Relaxed structures: Sc2ZrAs2Se2

One point defect at a time was put into Sc2ZrAs2Se2: Se-on-As antisite (4-fold site); Se vacancy (next to 2 Sc and 2 Zr); Sc-on-Se antisite (next to 2 Sc and 2 Zr). The perfect cell has 28 atoms. Its lattice was held, and the atoms relaxed.

Sc2ZrAs2Se2 (Pmmm), relaxed in LDA (VASP):
{"group": "Pmmm", "cell": {"a": 5.293, "b": 5.307, "c": 5.321}, "sites": [["As", "1f", 0.5, 0.5, 0], ["As", "1g", 0, 0.5, 0.5], ["Sc", "1c", 0, 0, 0.5], ["Sc", "1h", 0.5, 0.5, 0.5], ["Se", "1a", 0, 0, 0], ["Se", "1d", 0.5, 0, 0.5], ["Zr", "1e", 0, 0.5, 0]]}

A neutral Se-on-As antisite (4-fold site) in Sc2ZrAs2Se2 (Pmmm), 28-atom cell, relaxed in LDA (VASP):
{"group": "Immm", "cell": {"a": 10.586, "b": 10.615, "c": 10.641}, "sites": [["As", "2b", 0, 0.5, 0.5], ["As", "2c", 0, 0, 0.5], ["As", "2d", 0, 0.5, 0], ["As", "8m", 0.2497, 0.5, 0.2499], ["Sc", "4i", 0, 0, 0.25], ["Sc", "4j", 0, 0.5, 0.2494], ["Sc", "8k", 0.25, 0.25, 0.25], ["Se", "2a", 0, 0, 0], ["Se", "8l", 0, 0.2495, 0.2498], ["Se", "8n", 0.2497, 0.2493, 0], ["Zr", "4e", 0.2472, 0.5, 0.5], ["Zr", "4f", 0.2498, 0.5, 0]]}

A neutral Se vacancy (next to 2 Sc and 2 Zr) in Sc2ZrAs2Se2 (Pmmm), 28-atom cell, relaxed in LDA (VASP):
{"group": "Immm", "cell": {"a": 10.586, "b": 10.615, "c": 10.641}, "sites": [["As", "8l", 0, 0.2485, 0.2487], ["As", "8n", 0.2459, 0.2373, 0], ["Sc", "4i", 0, 0, 0.2651], ["Sc", "4j", 0, 0.5, 0.2531], ["Sc", "8k", 0.25, 0.25, 0.25], ["Se", "2b", 0, 0.5, 0.5], ["Se", "2c", 0, 0, 0.5], ["Se", "2d", 0, 0.5, 0], ["Se", "8m", 0.2484, 0, 0.2517], ["Zr", "4g", 0, 0.2655, 0], ["Zr", "4h", 0, 0.2555, 0.5]]}

A neutral Sc-on-Se antisite (next to 2 Sc and 2 Zr) in Sc2ZrAs2Se2 (Pmmm), 28-atom cell, relaxed in LDA (VASP):
{"group": "Imm2", "cell": {"a": 10.615, "b": 10.641, "c": 10.586}, "sites": [["As", "4c", 0.2351, 0.5, 0.2574], ["As", "4c", 0.2494, 0, 0.261], ["As", "8e", 0.2478, 0.2516, 0.0093], ["Sc", "2b", 0, 0.5, 0.7589], ["Sc", "4d", 0, 0.2403, 0.0138], ["Sc", "4d", 0, 0.2483, 0.5056], ["Sc", "8e", 0.2475, 0.2505, 0.2589], ["Se", "2a", 0, 0, 0.0033], ["Se", "2a", 0, 0, 0.5116], ["Se", "2b", 0, 0.5, 0.5067], ["Se", "4d", 0, 0.2446, 0.2597], ["Se", "4d", 0, 0.2485, 0.7599], ["Zr", "4c", 0.2406, 0, 0.5136], ["Zr", "4c", 0.2487, 0.5, 0.5071]]}
